Relaxed structures: V(110) on Ti-ended Ti2AlN(0001) (211 MAX structure)

The metal film is strained to fit the substrate, and the learned potential PET-MAD placed it. DFT then relaxed the substrate's upper half and the film's two nearest planes, with the rest of the film rigid.

The substrate's slab alone (10 Al, 10 N and 20 Ti atoms), relaxed in r2SCAN+rVV10:
40
Lattice="0 5.1458 0 -7.4273 -2.5729 0 0 0 31.0839" pbc="T T F"
Al -4.456 -0.858 5.5
Al -5.942 1.715 5.5
Al -2.971 1.715 5.5
Al 0 1.715 5.5
Al -1.485 4.288 5.5
Ti -5.942 -1.715 7.725
Ti -4.456 0.858 7.725
Ti -1.485 0.858 7.725
Ti -2.971 3.43 7.725
Ti 0 3.43 7.725
N -5.942 0 8.906
N -2.971 0 8.906
N 0 0 8.906
N -4.456 2.573 8.906
N -1.485 2.573 8.906
Ti -4.456 -0.858 10.068
Ti -5.942 1.715 10.068
Ti -2.971 1.715 10.068
Ti 0 1.715 10.068
Ti -1.486 4.288 10.068
Al -5.942 -1.715 12.303
Al -4.456 0.858 12.303
Al -1.485 0.858 12.303
Al -2.971 3.431 12.303
Al 0 3.431 12.303
Ti -4.458 -0.859 14.547
Ti -5.944 1.714 14.547
Ti -2.973 1.714 14.547
Ti -0.002 1.714 14.547
Ti -1.487 4.287 14.547
N -5.944 -0.002 15.709
N -2.973 -0.002 15.709
N -4.459 2.571 15.709
N -1.488 2.571 15.709
N -0.002 5.144 15.709
Ti -5.944 -1.717 16.838
Ti -4.458 0.856 16.838
Ti -1.487 0.856 16.838
Ti -2.973 3.429 16.838
Ti -0.002 3.429 16.838

The strained film alone (24 V atoms), relaxed in r2SCAN+rVV10:
24
Lattice="0 5.1458 0 -7.4273 -2.5729 0 0 0 31.0839" pbc="T T F"
V -6.561 -0.395 19.296
V -4.086 0.463 19.296
V -1.61 1.32 19.296
V -6.561 2.178 19.296
V -4.086 3.035 19.296
V -1.61 3.893 19.296
V -5.325 -1.252 21.244
V -2.849 -0.394 21.244
V -0.373 0.463 21.244
V -5.325 1.321 21.244
V -2.849 2.179 21.244
V -0.373 3.036 21.244
V -6.563 -0.393 23.295
V -4.088 0.464 23.295
V -1.612 1.322 23.295
V -6.563 2.179 23.295
V -4.088 3.037 23.295
V -1.612 3.895 23.295
V -5.325 -1.251 25.399
V -2.85 -0.393 25.399
V -0.374 0.464 25.399
V -5.325 1.322 25.399
V -2.85 2.179 25.399
V -0.374 3.037 25.399
